Relaxed point defects in BaSr2O3 (P-3m1)

Each is one defect in a periodic cell, named by the atoms that it adds and removes. Nearby atoms may have rearranged, and its site needn't be the most stable one. Unless it was free, the lattice is the bulk crystal's, which may come from another functional.

One interstitial Ga atom (Ba9GaO27Sr18, charge +3), loosely relaxed in r2SCAN:
55
Lattice="-11.1941 0 0 -5.5971 -9.6944 0 -5.5971 3.2315 9.1947" pbc="T T T"
Ba -14.936 -6.469 0.015
Ba -7.46 -6.472 0.018
Ba -13.068 -3.237 0.016
Ba -9.328 -3.231 0.01
Ba -7.47 -0.013 0.015
Ba -3.732 -0.008 0.015
Ba -11.198 -6.469 0.084
O -11.199 -8.628 1.717
O -13.068 -5.39 1.72
O -9.328 -5.386 1.716
O -5.6 -5.359 1.69
O -7.44 -2.176 1.691
O -3.765 -2.175 1.69
O -15.249 -8.801 1.773
O -7.151 -8.805 1.772
O -11.2 -1.789 1.77
Ga -11.2 -0.001 2.338
Sr -14.946 -4.301 3.133
Sr -7.45 -4.305 3.135
Sr -5.603 -1.104 3.134
Sr -13.038 -7.533 3.19
Sr -9.356 -7.531 3.186
Sr -11.197 -4.343 3.187
Sr -16.794 -7.146 3.306
Sr -13.408 -1.284 3.301
Sr -8.99 -1.282 3.3
O -11.199 -0.006 4.242
O -11.197 -6.466 4.589
O -14.906 -6.435 4.626
O -7.491 -6.438 4.627
O -13.081 -3.271 4.629
O -9.316 -3.269 4.626
O -16.796 -3.238 4.645
O -7.431 -0.006 4.628
O -3.773 -0.006 4.625
Sr -13.127 -5.357 6.014
Sr -9.269 -5.352 6.014
Sr -5.6 0.993 6.011
Sr -11.196 -2.187 6.07
Sr -13.083 1.08 6.069
Sr -9.316 1.083 6.067
Sr -16.796 -5.34 6.174
Sr -14.976 -2.186 6.175
Sr -7.424 -2.19 6.177
O -11.198 -4.222 7.471
O -13.079 -1.096 7.534
O -9.317 -1.09 7.533
O -14.846 2.102 7.467
O -7.553 2.095 7.469
O -11.198 2.165 7.53
O -18.677 -4.329 7.582
O -14.913 -4.326 7.579
O -16.797 -1.061 7.582
Ba -11.199 -6.476 8.622
Ba -11.199 -0.007 9.178

One interstitial Ga atom (Ba9GaO27Sr18, charge +1), relaxed in r2SCAN:
55
Lattice="-11.1941 0 0 -5.5971 -9.6944 0 -5.5971 3.2315 9.1947" pbc="T T T"
Ba -14.947 -6.534 0.034
Ba -7.508 -6.472 0.022
Ba -13.054 -3.227 0.004
Ba -9.332 -3.198 0.006
Ba -7.513 -0.053 0.004
Ba -11.163 -6.494 0.093
O -8.002 -8.447 1.541
O -11.342 -8.628 1.713
O -13.09 -5.367 1.668
O -5.589 -5.394 1.687
O -9.385 -5.271 1.715
O -7.357 -2.238 1.675
O -3.729 -2.177 1.668
O -10.982 -1.968 1.795
O -14.793 -8.903 1.864
Ga -10.977 0.016 2.213
Sr -9.444 -7.491 3.134
Sr -14.948 -4.274 3.107
Sr -11.216 -4.259 3.146
Sr -7.46 -4.326 3.117
Sr -5.573 -1.084 3.105
Sr -13.094 -7.555 3.164
Sr -13.321 -1.084 3.166
Sr -16.886 -7.207 3.294
Sr -8.905 -1.335 3.327
O -11.056 -0.048 4.316
O -14.97 -6.418 4.597
O -11.274 -6.411 4.617
O -7.52 -6.418 4.618
O -13.11 -3.19 4.567
O -5.63 -3.235 4.609
O -3.783 -0.002 4.598
O -9.297 -3.301 4.663
O -7.386 -0.04 4.674
Sr -9.314 -5.367 6.014
Sr -13.163 -5.33 5.961
Sr -11.208 -2.155 6.027
Sr -5.614 1.026 6
Sr -13.126 1.092 6.043
Sr -9.347 1.057 6.022
Sr -16.821 -5.351 6.137
Sr -14.953 -2.153 6.108
Sr -7.41 -2.201 6.192
O -13.076 -1.031 7.447
O -14.935 2.133 7.433
O -11.277 2.087 7.404
O -7.588 2.091 7.423
O -14.947 -4.298 7.477
O -11.215 -4.212 7.451
O -18.666 -4.332 7.589
O -16.789 -1.067 7.574
O -9.291 -1.128 7.562
Ba -11.327 -6.445 8.601
Ba -11.191 -0.035 9.139
Ba -9.438 3.208 9.151
